Relaxed structures from a DFT study of an adlayer of atomic O on N-terminated ε-TaN(10-11)

They can include metastable forms and reference structures, such as a clean host or a free molecule. Learned potentials proposed many of the starting structures, and made any amorphous part.

A slab (N48O14Ta48), relaxed in rev-vdW-DF2 with the first 56 atoms held:
110
Lattice="10.7408 0 0 0 10.4199 0 0 0 25" pbc="T T F"
N 3.712 1.023 6
N 9.083 3.628 6
N 3.712 6.233 6
N 9.083 8.838 6
Ta 5.541 0 6.553
Ta 0.17 2.605 6.553
Ta 5.541 5.21 6.553
Ta 0.17 7.815 6.553
Ta 2.224 0 6.961
N 7.594 0.559 6.961
Ta 7.594 2.605 6.961
N 2.224 3.164 6.961
Ta 2.224 5.21 6.961
N 7.594 5.769 6.961
Ta 7.594 7.815 6.961
N 2.224 8.374 6.961
Ta 9.648 0 7.369
Ta 4.277 2.605 7.369
Ta 9.648 5.21 7.369
Ta 4.277 7.815 7.369
N 0.735 1.023 7.922
N 6.106 3.628 7.922
N 0.735 6.233 7.922
N 6.106 8.838 7.922
N 5.292 1.023 8.447
N 10.662 3.628 8.447
N 5.292 6.233 8.447
N 10.662 8.838 8.447
Ta 7.12 0 9
Ta 1.75 2.605 9
Ta 7.12 5.21 9
Ta 1.75 7.815 9
Ta 3.803 0 9.408
N 9.174 0.559 9.408
Ta 9.174 2.605 9.408
N 3.803 3.164 9.408
Ta 3.803 5.21 9.408
N 9.174 5.769 9.408
Ta 9.174 7.815 9.408
N 3.803 8.374 9.408
Ta 0.486 0 9.816
Ta 5.857 2.605 9.816
Ta 0.486 5.21 9.816
Ta 5.857 7.815 9.816
N 2.315 1.023 10.369
N 7.685 3.628 10.369
N 2.315 6.233 10.369
N 7.685 8.838 10.369
N 6.872 1.023 10.894
N 1.501 3.628 10.894
N 6.872 6.233 10.894
N 1.501 8.838 10.894
Ta 8.7 0 11.447
Ta 3.33 2.605 11.447
Ta 8.7 5.21 11.447
Ta 3.33 7.815 11.447
N 5.394 3.152 11.842
Ta 5.363 5.191 11.815
Ta 5.362 10.419 11.826
N 0.041 0.508 11.879
Ta 0.036 2.556 11.886
N 0.061 5.708 11.905
Ta 0.042 7.774 11.909
N 5.389 8.378 11.854
Ta 7.426 2.577 12.274
Ta 2.179 5.193 12.319
Ta 7.416 7.793 12.284
Ta 2.125 10.399 12.28
N 9.182 3.616 12.645
N 9.167 8.826 12.613
N 3.872 1.049 12.695
N 3.891 6.271 12.668
N 8.515 0.94 13.433
N 3.192 3.623 13.39
N 8.461 6.16 13.424
N 3.11 8.783 13.354
Ta 4.863 2.416 13.938
Ta 10.313 4.794 13.885
Ta 4.854 7.639 13.944
Ta 10.239 9.939 13.906
N 0.245 2.776 13.976
N 0.088 7.853 14.046
N 1.378 0.21 14.218
N 6.851 3.108 14.227
N 6.839 8.349 14.246
N 1.451 5.451 14.28
Ta 6.946 5.128 14.458
Ta 6.924 10.367 14.574
N 4.944 0.345 14.822
N 5.037 5.706 14.823
Ta 8.823 2.305 14.949
Ta 8.75 7.472 15.03
Ta 3.05 9.714 15.235
O 9.014 4.242 15.307
O 8.937 9.405 15.343
Ta 3.182 4.562 15.416
Ta 1.194 1.847 15.564
O 4.326 2.967 15.662
Ta 1.082 7.026 15.695
O 4.253 8.222 15.65
O 7.535 6.314 15.902
O 7.737 1.222 15.956
O 5.581 0.079 16.075
O 1.801 3.486 16.244
O 4.95 5.357 16.181
O 1.708 8.705 16.233
O 2.655 0.825 16.333
O 10.248 1.542 16.251
O 10.1 6.816 16.396
O 2.463 6.005 16.534

A slab (N48O15Ta48), relaxed in rev-vdW-DF2 with the first 56 atoms held:
111
Lattice="10.7408 0 0 0 10.4199 0 0 0 25" pbc="T T F"
N 3.712 1.023 6
N 9.083 3.628 6
N 3.712 6.233 6
N 9.083 8.838 6
Ta 5.541 0 6.553
Ta 0.17 2.605 6.553
Ta 5.541 5.21 6.553
Ta 0.17 7.815 6.553
Ta 2.224 0 6.961
N 7.594 0.559 6.961
Ta 7.594 2.605 6.961
N 2.224 3.164 6.961
Ta 2.224 5.21 6.961
N 7.594 5.769 6.961
Ta 7.594 7.815 6.961
N 2.224 8.374 6.961
Ta 9.648 0 7.369
Ta 4.277 2.605 7.369
Ta 9.648 5.21 7.369
Ta 4.277 7.815 7.369
N 0.735 1.023 7.922
N 6.106 3.628 7.922
N 0.735 6.233 7.922
N 6.106 8.838 7.922
N 5.292 1.023 8.447
N 10.662 3.628 8.447
N 5.292 6.233 8.447
N 10.662 8.838 8.447
Ta 7.12 0 9
Ta 1.75 2.605 9
Ta 7.12 5.21 9
Ta 1.75 7.815 9
Ta 3.803 0 9.408
N 9.174 0.559 9.408
Ta 9.174 2.605 9.408
N 3.803 3.164 9.408
Ta 3.803 5.21 9.408
N 9.174 5.769 9.408
Ta 9.174 7.815 9.408
N 3.803 8.374 9.408
Ta 0.486 0 9.816
Ta 5.857 2.605 9.816
Ta 0.486 5.21 9.816
Ta 5.857 7.815 9.816
N 2.315 1.023 10.369
N 7.685 3.628 10.369
N 2.315 6.233 10.369
N 7.685 8.838 10.369
N 6.872 1.023 10.894
N 1.501 3.628 10.894
N 6.872 6.233 10.894
N 1.501 8.838 10.894
Ta 8.7 0 11.447
Ta 3.33 2.605 11.447
Ta 8.7 5.21 11.447
Ta 3.33 7.815 11.447
N 0.019 0.587 11.8
N 5.355 3.197 11.844
Ta 5.34 5.205 11.807
N 0.054 5.79 11.781
Ta 10.683 7.827 11.791
N 5.408 8.371 11.825
Ta 5.346 0.025 11.866
Ta 10.691 2.661 11.897
Ta 7.415 2.59 12.269
Ta 2.121 5.181 12.251
Ta 7.559 7.773 12.281
Ta 2.082 10.417 12.26
N 3.872 1.094 12.805
N 9.172 3.727 12.797
N 3.877 6.252 12.776
N 9.289 8.908 12.765
N 8.235 0.839 13.345
N 8.73 6.372 13.307
N 2.976 3.64 13.427
O 6.254 6.143 13.454
N 2.93 8.687 13.501
O 10.364 1.996 13.946
O 5.135 9.764 13.944
Ta 10.318 10.394 13.903
N 6.835 3.462 14.043
Ta 10.387 5.359 13.954
N 1.588 6.097 14.007
Ta 4.982 7.733 13.956
N 1.566 0.635 14.107
Ta 4.875 2.595 14.127
N 7.031 8.486 14.052
Ta 1.437 2.779 14.554
Ta 6.983 0.092 14.839
Ta 3.444 0.099 14.878
Ta 8.67 2.953 14.934
Ta 1.463 7.984 15.102
Ta 3.056 5.388 15.246
Ta 8.614 7.908 15.199
N 5.349 1.16 15.35
O 3.143 1.978 15.347
N 10.451 3.943 15.258
Ta 6.544 5.16 15.282
O 10.385 6.864 15.297
O 4.801 4.203 15.404
N 10.45 9.125 15.528
N 4.85 6.517 15.667
O 10.36 0.073 15.883
O 8.039 1.481 15.859
O 4.882 7.941 15.907
O 2.129 4.039 16.055
O 7.555 6.657 16.071
O 2.465 9.418 16.052
O 7.837 4.167 16.249
O 7.876 9.402 16.166
O 2.304 6.816 16.334

A slab (N48O15Ta48), relaxed in rev-vdW-DF2 with the first 56 atoms held:
111
Lattice="10.7408 0 0 0 10.4199 0 0 0 25" pbc="T T F"
N 3.712 1.023 6
N 9.083 3.628 6
N 3.712 6.233 6
N 9.083 8.838 6
Ta 5.541 0 6.553
Ta 0.17 2.605 6.553
Ta 5.541 5.21 6.553
Ta 0.17 7.815 6.553
Ta 2.224 0 6.961
N 7.594 0.559 6.961
Ta 7.594 2.605 6.961
N 2.224 3.164 6.961
Ta 2.224 5.21 6.961
N 7.594 5.769 6.961
Ta 7.594 7.815 6.961
N 2.224 8.374 6.961
Ta 9.648 0 7.369
Ta 4.277 2.605 7.369
Ta 9.648 5.21 7.369
Ta 4.277 7.815 7.369
N 0.735 1.023 7.922
N 6.106 3.628 7.922
N 0.735 6.233 7.922
N 6.106 8.838 7.922
N 5.292 1.023 8.447
N 10.662 3.628 8.447
N 5.292 6.233 8.447
N 10.662 8.838 8.447
Ta 7.12 0 9
Ta 1.75 2.605 9
Ta 7.12 5.21 9
Ta 1.75 7.815 9
Ta 3.803 0 9.408
N 9.174 0.559 9.408
Ta 9.174 2.605 9.408
N 3.803 3.164 9.408
Ta 3.803 5.21 9.408
N 9.174 5.769 9.408
Ta 9.174 7.815 9.408
N 3.803 8.374 9.408
Ta 0.486 0 9.816
Ta 5.857 2.605 9.816
Ta 0.486 5.21 9.816
Ta 5.857 7.815 9.816
N 2.315 1.023 10.369
N 7.685 3.628 10.369
N 2.315 6.233 10.369
N 7.685 8.838 10.369
N 6.872 1.023 10.894
N 1.501 3.628 10.894
N 6.872 6.233 10.894
N 1.501 8.838 10.894
Ta 8.7 0 11.447
Ta 3.33 2.605 11.447
Ta 8.7 5.21 11.447
Ta 3.33 7.815 11.447
N 0.013 0.593 11.776
N 5.359 3.203 11.844
Ta 5.335 5.209 11.816
N 0.055 5.778 11.786
Ta 10.691 7.814 11.786
N 5.408 8.386 11.827
Ta 5.342 0.042 11.868
Ta 10.688 2.659 11.9
Ta 2.071 0.006 12.272
Ta 7.405 2.599 12.284
Ta 2.127 5.18 12.254
Ta 7.557 7.769 12.268
N 9.286 8.898 12.738
N 3.869 1.099 12.821
N 9.174 3.726 12.808
N 3.876 6.263 12.796
N 8.196 0.798 13.311
N 8.763 6.396 13.332
N 2.991 3.612 13.397
O 6.269 6.178 13.442
N 2.936 8.714 13.511
Ta 10.305 10.374 13.857
O 10.34 1.958 13.961
N 6.841 3.481 14.038
Ta 10.394 5.352 13.972
N 1.565 6.138 13.991
Ta 4.998 7.778 13.958
O 5.177 9.819 13.951
N 1.529 0.62 14.147
N 7.057 8.484 14.053
Ta 4.85 2.629 14.215
Ta 1.442 2.768 14.534
Ta 3.413 0.047 14.889
Ta 7.066 0.009 14.863
Ta 8.667 2.985 14.966
Ta 8.722 7.901 15.143
Ta 1.371 8.027 15.1
O 4.764 4.399 15.248
O 3.14 1.937 15.335
N 10.46 3.905 15.256
Ta 6.561 5.235 15.273
Ta 3.015 5.486 15.262
N 10.465 9.165 15.336
O 10.379 6.745 15.424
N 5.354 0.985 15.511
N 4.851 6.623 15.676
O 8.223 1.389 15.818
O 4.894 8.053 15.904
O 2.152 4.048 16.002
O 7.596 6.68 16.039
O 5.461 2.22 16.099
O 2.421 9.413 16.075
O 7.922 9.341 16.187
O 7.803 4.159 16.261
O 2.246 6.852 16.357

A slab (N48O15Ta48), relaxed in rev-vdW-DF2 with the first 56 atoms held:
111
Lattice="10.7408 0 0 0 10.4199 0 0 0 25" pbc="T T F"
N 3.712 1.023 6
N 9.083 3.628 6
N 3.712 6.233 6
N 9.083 8.838 6
Ta 5.541 0 6.553
Ta 0.17 2.605 6.553
Ta 5.541 5.21 6.553
Ta 0.17 7.815 6.553
Ta 2.224 0 6.961
N 7.594 0.559 6.961
Ta 7.594 2.605 6.961
N 2.224 3.164 6.961
Ta 2.224 5.21 6.961
N 7.594 5.769 6.961
Ta 7.594 7.815 6.961
N 2.224 8.374 6.961
Ta 9.648 0 7.369
Ta 4.277 2.605 7.369
Ta 9.648 5.21 7.369
Ta 4.277 7.815 7.369
N 0.735 1.023 7.922
N 6.106 3.628 7.922
N 0.735 6.233 7.922
N 6.106 8.838 7.922
N 5.292 1.023 8.447
N 10.662 3.628 8.447
N 5.292 6.233 8.447
N 10.662 8.838 8.447
Ta 7.12 0 9
Ta 1.75 2.605 9
Ta 7.12 5.21 9
Ta 1.75 7.815 9
Ta 3.803 0 9.408
N 9.174 0.559 9.408
Ta 9.174 2.605 9.408
N 3.803 3.164 9.408
Ta 3.803 5.21 9.408
N 9.174 5.769 9.408
Ta 9.174 7.815 9.408
N 3.803 8.374 9.408
Ta 0.486 0 9.816
Ta 5.857 2.605 9.816
Ta 0.486 5.21 9.816
Ta 5.857 7.815 9.816
N 2.315 1.023 10.369
N 7.685 3.628 10.369
N 2.315 6.233 10.369
N 7.685 8.838 10.369
N 6.872 1.023 10.894
N 1.501 3.628 10.894
N 6.872 6.233 10.894
N 1.501 8.838 10.894
Ta 8.7 0 11.447
Ta 3.33 2.605 11.447
Ta 8.7 5.21 11.447
Ta 3.33 7.815 11.447
N 0.012 0.604 11.825
N 5.364 3.181 11.846
Ta 5.339 5.188 11.77
N 0.098 5.808 11.809
N 5.413 8.353 11.787
Ta 10.708 2.662 11.917
Ta 10.729 7.867 11.891
Ta 5.359 10.412 11.866
Ta 7.53 7.803 12.243
Ta 2.063 0.001 12.266
Ta 7.42 2.586 12.27
Ta 2.158 5.154 12.284
N 3.886 6.257 12.67
N 3.888 1.055 12.797
N 9.19 3.718 12.81
N 9.256 8.937 12.813
N 8.579 6.236 13.279
N 8.303 0.927 13.376
N 3.017 3.554 13.386
O 6.143 5.934 13.512
N 2.862 8.625 13.48
Ta 10.364 5.265 13.868
Ta 10.33 0.001 13.969
Ta 4.942 7.557 13.968
O 5.074 9.607 13.973
N 1.583 0.64 14.146
O 10.405 2.044 14.076
Ta 4.886 2.568 14.134
N 6.818 3.418 14.072
O 10.604 7.296 14.089
N 6.953 8.314 14.068
N 1.782 5.898 14.174
Ta 6.962 -0.001 14.643
Ta 1.527 2.772 14.6
Ta 3.48 0.09 14.855
Ta 8.579 2.833 14.98
Ta 8.677 7.788 14.986
Ta 1.608 7.96 15.031
N 5.378 1.073 15.288
Ta 6.487 5.095 15.32
O 3.213 1.954 15.372
N 10.408 3.887 15.372
O 4.781 4.131 15.539
N 10.57 9.026 15.487
Ta 3.009 5.399 15.625
N 4.735 6.652 15.594
O 7.963 1.385 15.889
O 10.379 5.234 15.866
O 8.056 9.369 15.892
O 7.646 6.586 15.975
O 10.48 10.341 15.975
O 2.661 9.323 16.058
O 2.091 3.889 16.19
O 7.793 4.085 16.271
O 2.121 6.819 16.531

A slab (N48O16Ta48), relaxed in rev-vdW-DF2 with the first 56 atoms held:
112
Lattice="10.7408 0 0 0 10.4199 0 0 0 25" pbc="T T F"
N 3.712 1.023 6
N 9.083 3.628 6
N 3.712 6.233 6
N 9.083 8.838 6
Ta 5.541 0 6.553
Ta 0.17 2.605 6.553
Ta 5.541 5.21 6.553
Ta 0.17 7.815 6.553
Ta 2.224 0 6.961
N 7.594 0.559 6.961
Ta 7.594 2.605 6.961
N 2.224 3.164 6.961
Ta 2.224 5.21 6.961
N 7.594 5.769 6.961
Ta 7.594 7.815 6.961
N 2.224 8.374 6.961
Ta 9.648 0 7.369
Ta 4.277 2.605 7.369
Ta 9.648 5.21 7.369
Ta 4.277 7.815 7.369
N 0.735 1.023 7.922
N 6.106 3.628 7.922
N 0.735 6.233 7.922
N 6.106 8.838 7.922
N 5.292 1.023 8.447
N 10.662 3.628 8.447
N 5.292 6.233 8.447
N 10.662 8.838 8.447
Ta 7.12 0 9
Ta 1.75 2.605 9
Ta 7.12 5.21 9
Ta 1.75 7.815 9
Ta 3.803 0 9.408
N 9.174 0.559 9.408
Ta 9.174 2.605 9.408
N 3.803 3.164 9.408
Ta 3.803 5.21 9.408
N 9.174 5.769 9.408
Ta 9.174 7.815 9.408
N 3.803 8.374 9.408
Ta 0.486 0 9.816
Ta 5.857 2.605 9.816
Ta 0.486 5.21 9.816
Ta 5.857 7.815 9.816
N 2.315 1.023 10.369
N 7.685 3.628 10.369
N 2.315 6.233 10.369
N 7.685 8.838 10.369
N 6.872 1.023 10.894
N 1.501 3.628 10.894
N 6.872 6.233 10.894
N 1.501 8.838 10.894
Ta 8.7 0 11.447
Ta 3.33 2.605 11.447
Ta 8.7 5.21 11.447
Ta 3.33 7.815 11.447
N 0.015 0.605 11.818
N 5.364 3.193 11.844
Ta 5.329 5.202 11.786
N 0.077 5.811 11.798
N 5.413 8.354 11.818
Ta 5.356 0.012 11.862
Ta 10.709 2.664 11.911
Ta 10.728 7.868 11.888
Ta 7.536 7.781 12.242
Ta 2.071 0.001 12.263
Ta 7.428 2.581 12.263
Ta 2.141 5.167 12.263
N 3.871 6.261 12.727
N 3.884 1.082 12.795
N 9.194 3.713 12.802
N 9.257 8.933 12.804
N 8.569 6.213 13.298
N 8.297 0.914 13.382
N 3.017 3.599 13.417
O 6.161 6.04 13.472
N 2.933 8.664 13.488
Ta 10.357 5.269 13.878
O 5.119 9.714 13.913
Ta 10.34 0.004 13.952
Ta 4.977 7.672 13.967
N 6.986 8.386 14.046
N 1.589 0.66 14.12
O 10.404 2.043 14.053
Ta 4.902 2.579 14.119
N 6.849 3.418 14.052
N 1.685 5.919 14.084
O 10.56 7.307 14.12
Ta 1.516 2.77 14.593
Ta 6.971 0.035 14.702
Ta 3.48 0.102 14.866
Ta 8.601 2.829 14.967
Ta 8.682 7.857 14.994
Ta 1.596 7.982 14.978
N 5.376 1.114 15.312
Ta 6.596 5.147 15.281
O 3.205 1.972 15.373
N 10.436 3.866 15.372
O 4.836 4.187 15.416
Ta 3.058 5.343 15.398
N 10.549 9.056 15.485
N 4.883 6.493 15.709
O 7.961 1.411 15.912
O 10.403 5.207 15.872
O 4.89 7.927 15.911
O 7.698 6.624 15.991
O 2.521 9.42 16.033
O 8.03 9.39 15.954
O 10.461 10.382 15.952
O 2.13 3.955 16.155
O 7.844 4.104 16.255
O 2.287 6.838 16.353

A slab (N48O16Ta48), relaxed in rev-vdW-DF2 with the first 56 atoms held:
112
Lattice="10.7408 0 0 0 10.4199 0 0 0 25" pbc="T T F"
N 3.712 1.023 6
N 9.083 3.628 6
N 3.712 6.233 6
N 9.083 8.838 6
Ta 5.541 0 6.553
Ta 0.17 2.605 6.553
Ta 5.541 5.21 6.553
Ta 0.17 7.815 6.553
Ta 2.224 0 6.961
N 7.594 0.559 6.961
Ta 7.594 2.605 6.961
N 2.224 3.164 6.961
Ta 2.224 5.21 6.961
N 7.594 5.769 6.961
Ta 7.594 7.815 6.961
N 2.224 8.374 6.961
Ta 9.648 0 7.369
Ta 4.277 2.605 7.369
Ta 9.648 5.21 7.369
Ta 4.277 7.815 7.369
N 0.735 1.023 7.922
N 6.106 3.628 7.922
N 0.735 6.233 7.922
N 6.106 8.838 7.922
N 5.292 1.023 8.447
N 10.662 3.628 8.447
N 5.292 6.233 8.447
N 10.662 8.838 8.447
Ta 7.12 0 9
Ta 1.75 2.605 9
Ta 7.12 5.21 9
Ta 1.75 7.815 9
Ta 3.803 0 9.408
N 9.174 0.559 9.408
Ta 9.174 2.605 9.408
N 3.803 3.164 9.408
Ta 3.803 5.21 9.408
N 9.174 5.769 9.408
Ta 9.174 7.815 9.408
N 3.803 8.374 9.408
Ta 0.486 0 9.816
Ta 5.857 2.605 9.816
Ta 0.486 5.21 9.816
Ta 5.857 7.815 9.816
N 2.315 1.023 10.369
N 7.685 3.628 10.369
N 2.315 6.233 10.369
N 7.685 8.838 10.369
N 6.872 1.023 10.894
N 1.501 3.628 10.894
N 6.872 6.233 10.894
N 1.501 8.838 10.894
Ta 8.7 0 11.447
Ta 3.33 2.605 11.447
Ta 8.7 5.21 11.447
Ta 3.33 7.815 11.447
N 0.021 0.579 11.844
N 5.374 3.196 11.843
Ta 5.318 5.201 11.769
N 0.051 5.807 11.81
N 5.397 8.38 11.838
Ta 5.363 0.023 11.867
Ta 0.014 2.632 11.922
Ta 0.003 7.865 11.876
Ta 7.466 2.605 12.204
Ta 2.142 5.178 12.241
Ta 2.069 0.003 12.254
Ta 7.485 7.792 12.279
N 3.897 1.098 12.767
N 9.247 3.698 12.818
N 3.865 6.254 12.764
N 9.253 8.905 12.826
N 8.392 1.028 13.324
O 6.171 6.204 13.332
N 3.082 3.622 13.416
N 8.517 6.128 13.491
N 2.945 8.674 13.493
N 6.942 3.51 13.935
Ta 10.414 5.218 13.893
Ta 5.016 2.662 13.991
Ta 4.968 7.737 13.984
O 5.07 9.822 14.022
O 10.476 2.01 14.093
N 1.699 5.848 14.094
O 10.604 7.262 14.054
N 6.962 8.375 14.142
Ta 10.305 10.378 14.053
N 1.595 0.636 14.161
Ta 6.991 0.038 14.387
Ta 1.626 2.742 14.586
Ta 8.679 2.852 14.818
Ta 3.331 0.037 14.869
Ta 1.658 7.851 14.922
Ta 8.818 7.874 14.918
Ta 6.846 5.337 15.111
O 5.04 4.265 15.236
O 3.53 1.882 15.335
Ta 3.232 5.285 15.276
N 5.96 1.411 15.447
N 10.537 3.813 15.384
O 8.535 9.762 15.383
N 10.729 8.942 15.536
N 5.038 6.501 15.664
O 7.401 1.589 15.777
O 10.502 5.144 15.892
O 4.931 7.903 15.949
O 2.328 3.885 16.094
O 7.987 4.173 16.099
O 7.877 6.755 16.087
O 2.559 9.319 16.074
O 0.018 10.23 16.053
O 2.472 6.752 16.275

A slab (N48O20Ta48), relaxed in rev-vdW-DF2 with the first 56 atoms held:
116
Lattice="10.7408 0 0 0 10.4199 0 0 0 25" pbc="T T F"
N 3.712 1.023 6
N 9.083 3.628 6
N 3.712 6.233 6
N 9.083 8.838 6
Ta 5.541 0 6.553
Ta 0.17 2.605 6.553
Ta 5.541 5.21 6.553
Ta 0.17 7.815 6.553
Ta 2.224 0 6.961
N 7.594 0.559 6.961
Ta 7.594 2.605 6.961
N 2.224 3.164 6.961
Ta 2.224 5.21 6.961
N 7.594 5.769 6.961
Ta 7.594 7.815 6.961
N 2.224 8.374 6.961
Ta 9.648 0 7.369
Ta 4.277 2.605 7.369
Ta 9.648 5.21 7.369
Ta 4.277 7.815 7.369
N 0.735 1.023 7.922
N 6.106 3.628 7.922
N 0.735 6.233 7.922
N 6.106 8.838 7.922
N 5.292 1.023 8.447
N 10.662 3.628 8.447
N 5.292 6.233 8.447
N 10.662 8.838 8.447
Ta 7.12 0 9
Ta 1.75 2.605 9
Ta 7.12 5.21 9
Ta 1.75 7.815 9
Ta 3.803 0 9.408
N 9.174 0.559 9.408
Ta 9.174 2.605 9.408
N 3.803 3.164 9.408
Ta 3.803 5.21 9.408
N 9.174 5.769 9.408
Ta 9.174 7.815 9.408
N 3.803 8.374 9.408
Ta 0.486 0 9.816
Ta 5.857 2.605 9.816
Ta 0.486 5.21 9.816
Ta 5.857 7.815 9.816
N 2.315 1.023 10.369
N 7.685 3.628 10.369
N 2.315 6.233 10.369
N 7.685 8.838 10.369
N 6.872 1.023 10.894
N 1.501 3.628 10.894
N 6.872 6.233 10.894
N 1.501 8.838 10.894
Ta 8.7 0 11.447
Ta 3.33 2.605 11.447
Ta 8.7 5.21 11.447
Ta 3.33 7.815 11.447
N 0.026 0.564 11.832
N 5.393 3.183 11.821
N 0.049 5.795 11.817
N 5.426 8.371 11.817
Ta 5.373 0.006 11.887
Ta 10.73 2.636 11.885
Ta 5.356 5.248 11.896
Ta 10.736 7.853 11.858
Ta 7.498 2.588 12.219
Ta 2.12 10.385 12.23
Ta 2.12 5.16 12.276
Ta 7.481 7.779 12.296
N 9.243 8.901 12.726
N 3.886 1.076 12.778
N 9.255 3.707 12.767
N 3.855 6.289 12.789
N 8.29 0.977 13.285
N 2.977 8.732 13.32
N 2.932 3.428 13.509
N 8.371 6.062 13.523
Ta 4.948 2.566 13.919
Ta 10.375 5.176 13.86
Ta 4.981 7.737 13.876
Ta 10.233 10.408 13.924
N 6.959 3.224 14.038
O 10.598 7.317 13.981
O 5.168 9.774 14.037
N 1.59 0.534 14.054
O 10.464 2.014 14.053
O 5.076 4.627 14.11
N 1.597 5.775 14.181
N 6.961 8.257 14.196
Ta 3.342 10.317 14.936
Ta 1.613 2.446 14.983
Ta 8.564 2.55 14.987
Ta 8.803 7.604 15.023
Ta 3.227 5.143 15.105
Ta 6.873 5.091 15.15
O 8.807 9.54 15.22
N 5.13 1.148 15.365
Ta 6.817 10.138 15.364
N 10.2 3.838 15.5
Ta 1.32 7.553 15.543
N 0.436 9.506 15.548
N 4.818 6.442 15.551
O 5.051 2.458 15.909
O 10.114 5.15 15.897
O 4.743 7.735 15.922
O 2.674 8.988 16.042
O 2.642 1.319 16.087
O 7.907 1.259 16.089
O 2.645 3.761 16.126
O 7.762 6.566 16.125
O 0.11 0.076 16.205
O 7.822 3.94 16.235
O 0.252 3.015 16.32
O 10.377 7.526 16.406
O 5.447 5.497 16.457
O 2.425 6.39 16.477
O 6.446 9.411 16.877

A slab (N48O20Ta48), relaxed in rev-vdW-DF2 with the first 56 atoms held:
116
Lattice="10.7408 0 0 0 10.4199 0 0 0 25" pbc="T T F"
N 3.712 1.023 6
N 9.083 3.628 6
N 3.712 6.233 6
N 9.083 8.838 6
Ta 5.541 0 6.553
Ta 0.17 2.605 6.553
Ta 5.541 5.21 6.553
Ta 0.17 7.815 6.553
Ta 2.224 0 6.961
N 7.594 0.559 6.961
Ta 7.594 2.605 6.961
N 2.224 3.164 6.961
Ta 2.224 5.21 6.961
N 7.594 5.769 6.961
Ta 7.594 7.815 6.961
N 2.224 8.374 6.961
Ta 9.648 0 7.369
Ta 4.277 2.605 7.369
Ta 9.648 5.21 7.369
Ta 4.277 7.815 7.369
N 0.735 1.023 7.922
N 6.106 3.628 7.922
N 0.735 6.233 7.922
N 6.106 8.838 7.922
N 5.292 1.023 8.447
N 10.662 3.628 8.447
N 5.292 6.233 8.447
N 10.662 8.838 8.447
Ta 7.12 0 9
Ta 1.75 2.605 9
Ta 7.12 5.21 9
Ta 1.75 7.815 9
Ta 3.803 0 9.408
N 9.174 0.559 9.408
Ta 9.174 2.605 9.408
N 3.803 3.164 9.408
Ta 3.803 5.21 9.408
N 9.174 5.769 9.408
Ta 9.174 7.815 9.408
N 3.803 8.374 9.408
Ta 0.486 0 9.816
Ta 5.857 2.605 9.816
Ta 0.486 5.21 9.816
Ta 5.857 7.815 9.816
N 2.315 1.023 10.369
N 7.685 3.628 10.369
N 2.315 6.233 10.369
N 7.685 8.838 10.369
N 6.872 1.023 10.894
N 1.501 3.628 10.894
N 6.872 6.233 10.894
N 1.501 8.838 10.894
Ta 8.7 0 11.447
Ta 3.33 2.605 11.447
Ta 8.7 5.21 11.447
Ta 3.33 7.815 11.447
N 0.025 0.56 11.808
Ta 5.326 5.235 11.845
N 0.066 5.769 11.754
Ta 10.612 7.785 11.814
N 5.38 8.395 11.845
Ta 5.36 0.02 11.874
Ta 10.663 2.635 11.916
N 5.37 3.218 11.891
Ta 7.447 2.598 12.339
Ta 2.106 5.192 12.318
Ta 2.061 10.406 12.27
Ta 7.499 7.864 12.395
N 9.105 3.767 12.729
N 9.272 8.966 12.71
N 3.897 1.027 12.834
N 3.845 6.265 12.758
N 8.942 6.593 12.986
N 8.335 0.959 13.236
N 3.028 3.529 13.363
O 0.714 3.975 13.374
N 2.978 8.745 13.438
O 6.254 6.2 13.46
O 10.451 1.932 13.878
Ta 4.885 7.8 13.891
Ta 4.822 2.631 14.111
Ta 10.094 5.335 14.107
N 1.524 6.141 14.105
Ta 10.234 10.404 14.054
N 1.558 0.457 14.186
N 6.851 3.388 14.163
N 6.874 8.417 14.28
Ta 7.033 0.041 14.42
Ta 1.507 2.543 14.628
Ta 3.52 10.369 14.835
O 4.74 4.535 14.967
O 8.239 5.734 15.14
O 8.732 9.586 15.061
Ta 1.434 7.972 15.23
O 3.242 1.858 15.315
O 10.304 6.979 15.283
Ta 2.944 5.429 15.398
N 5.506 0.937 15.471
N 9.748 3.866 15.563
Ta 6.332 5.627 15.591
N 4.613 7.094 15.625
Ta 8.505 7.744 15.718
Ta 7.873 3.071 15.774
O 7.923 1.243 15.922
O 0.041 3.034 15.948
O 5.553 2.185 16.034
O 2.215 3.931 16.054
O 2.63 9.234 16.06
O 10.701 0.105 16.217
N 0.033 9.22 16.241
O 4.95 10.38 16.304
O 2.021 6.736 16.531
O 4.534 6.291 16.719
O 7.047 7.171 16.725
O 6.84 4.287 16.863
O 9.714 8.627 17.024
